Relaxed crystal structures

Cs3IrF7 (P4/mbm), relaxed in r2SCAN:
{"group": "P4/mbm", "cell": {"a": 8.437, "c": 6.347}, "sites": [["Cs", "2a", 0, 0, 0], ["Cs", "4h", 0.1875, 0.6875, 0.5], ["Ir", "2d", 0, 0.5, 0], ["F", "2b", 0, 0, 0.5], ["F", "4g", 0.1615, 0.6615, 0], ["F", "8k", 0.3849, 0.8849, 0.2193]]}

Cs12FeIr3F28 (Immm), relaxed in HSE06:
{"group": "Immm", "cell": {"a": 12.052, "b": 12.439, "c": 12.702}, "sites": [["Cs", "8l", 0, 0.3043, 0.2479], ["Cs", "8m", 0.1904, 0, 0.238], ["Cs", "8n", 0.228, 0.2297, 0], ["Fe", "2a", 0, 0, 0], ["Ir", "2b", 0, 0.5, 0.5], ["Ir", "2c", 0.5, 0.5, 0], ["Ir", "2d", 0.5, 0, 0.5], ["F", "4e", 0.1609, 0, 0], ["F", "4f", 0.3468, 0.5, 0], ["F", "4g", 0, 0.3416, 0], ["F", "4h", 0, 0.3415, 0.5], ["F", "8k", 0.25, 0.25, 0.25], ["F", "8l", 0, 0.1057, 0.3927], ["F", "8l", 0, 0.1091, 0.1102], ["F", "8m", 0.3886, 0, 0.3921], ["F", "8m", 0.3903, 0, 0.1089]]}

Cs12MnIr3F28 (Immm), relaxed in r2SCAN:
{"group": "Immm", "cell": {"a": 11.909, "b": 11.981, "c": 12.557}, "sites": [["Cs", "8l", 0, 0.1888, 0.249], ["Cs", "8m", 0.3088, 0, 0.2477], ["Cs", "8n", 0.249, 0.2459, 0], ["Mn", "2a", 0, 0, 0], ["Ir", "2b", 0, 0.5, 0.5], ["Ir", "2c", 0.5, 0.5, 0], ["Ir", "2d", 0.5, 0, 0.5], ["F", "4e", 0.3336, 0, 0], ["F", "4f", 0.1619, 0.5, 0], ["F", "4g", 0, 0.1512, 0], ["F", "4h", 0, 0.1656, 0.5], ["F", "8k", 0.25, 0.25, 0.25], ["F", "8l", 0, 0.3857, 0.111], ["F", "8l", 0, 0.3877, 0.3902], ["F", "8m", 0.1067, 0, 0.1031], ["F", "8m", 0.1132, 0, 0.3904]]}

Cs12Ir3VF28 (Immm), relaxed in r2SCAN:
{"group": "Immm", "cell": {"a": 11.911, "b": 12.016, "c": 12.569}, "sites": [["Cs", "8l", 0, 0.1925, 0.2482], ["Cs", "8m", 0.3115, 0, 0.25], ["Cs", "8n", 0.2489, 0.2483, 0], ["Ir", "2a", 0, 0, 0], ["Ir", "2b", 0, 0.5, 0.5], ["Ir", "2c", 0.5, 0.5, 0], ["V", "2d", 0.5, 0, 0.5], ["F", "4e", 0.3335, 0, 0], ["F", "4f", 0.1523, 0.5, 0], ["F", "4g", 0, 0.165, 0], ["F", "4h", 0, 0.1651, 0.5], ["F", "8k", 0.25, 0.25, 0.25], ["F", "8l", 0, 0.388, 0.3904], ["F", "8l", 0, 0.3918, 0.1065], ["F", "8m", 0.1126, 0, 0.11], ["F", "8m", 0.1133, 0, 0.3906]]}

Cs12CrIr3F28 (Immm), relaxed in r2SCAN:
{"group": "Immm", "cell": {"a": 11.946, "b": 11.959, "c": 12.573}, "sites": [["Cs", "8l", 0, 0.3078, 0.248], ["Cs", "8m", 0.1879, 0, 0.2479], ["Cs", "8n", 0.2455, 0.2439, 0], ["Cr", "2a", 0, 0, 0], ["Ir", "2b", 0, 0.5, 0.5], ["Ir", "2c", 0.5, 0.5, 0], ["Ir", "2d", 0.5, 0, 0.5], ["F", "4e", 0.1564, 0, 0], ["F", "4f", 0.338, 0.5, 0], ["F", "4g", 0, 0.3345, 0], ["F", "4h", 0, 0.3379, 0.5], ["F", "8k", 0.25, 0.25, 0.25], ["F", "8l", 0, 0.1072, 0.1035], ["F", "8l", 0, 0.1135, 0.3893], ["F", "8m", 0.387, 0, 0.111], ["F", "8m", 0.3873, 0, 0.3906]]}

Cs12ScIr3F28 (Immm), relaxed in r2SCAN:
{"group": "Immm", "cell": {"a": 11.898, "b": 12.149, "c": 12.668}, "sites": [["Cs", "8l", 0, 0.3046, 0.2492], ["Cs", "8m", 0.1853, 0, 0.2445], ["Cs", "8n", 0.2384, 0.2369, 0], ["Sc", "2a", 0, 0, 0], ["Ir", "2b", 0, 0.5, 0.5], ["Ir", "2c", 0.5, 0.5, 0], ["Ir", "2d", 0.5, 0, 0.5], ["F", "4e", 0.1695, 0, 0], ["F", "4f", 0.3397, 0.5, 0], ["F", "4g", 0, 0.3391, 0], ["F", "4h", 0, 0.3389, 0.5], ["F", "8k", 0.25, 0.25, 0.25], ["F", "8l", 0, 0.1113, 0.3913], ["F", "8l", 0, 0.1153, 0.1148], ["F", "8m", 0.3883, 0, 0.3915], ["F", "8m", 0.3896, 0, 0.1094]]}

Cs12PdIr3F28 (Immm), relaxed in r2SCAN:
{"group": "Immm", "cell": {"a": 11.977, "b": 11.977, "c": 12.583}, "sites": [["Cs", "8l", 0, 0.3094, 0.2491], ["Cs", "8m", 0.1895, 0, 0.2498], ["Cs", "8n", 0.2469, 0.2509, 0], ["Pd", "2a", 0, 0, 0], ["Ir", "2b", 0, 0.5, 0.5], ["Ir", "2c", 0.5, 0.5, 0], ["Ir", "2d", 0.5, 0, 0.5], ["F", "4e", 0.1602, 0, 0], ["F", "4f", 0.3344, 0.5, 0], ["F", "4g", 0, 0.3345, 0], ["F", "4h", 0, 0.3379, 0.5], ["F", "8k", 0.25, 0.25, 0.25], ["F", "8l", 0, 0.1115, 0.1094], ["F", "8l", 0, 0.1126, 0.3906], ["F", "8m", 0.3864, 0, 0.1106], ["F", "8m", 0.3878, 0, 0.3903]]}
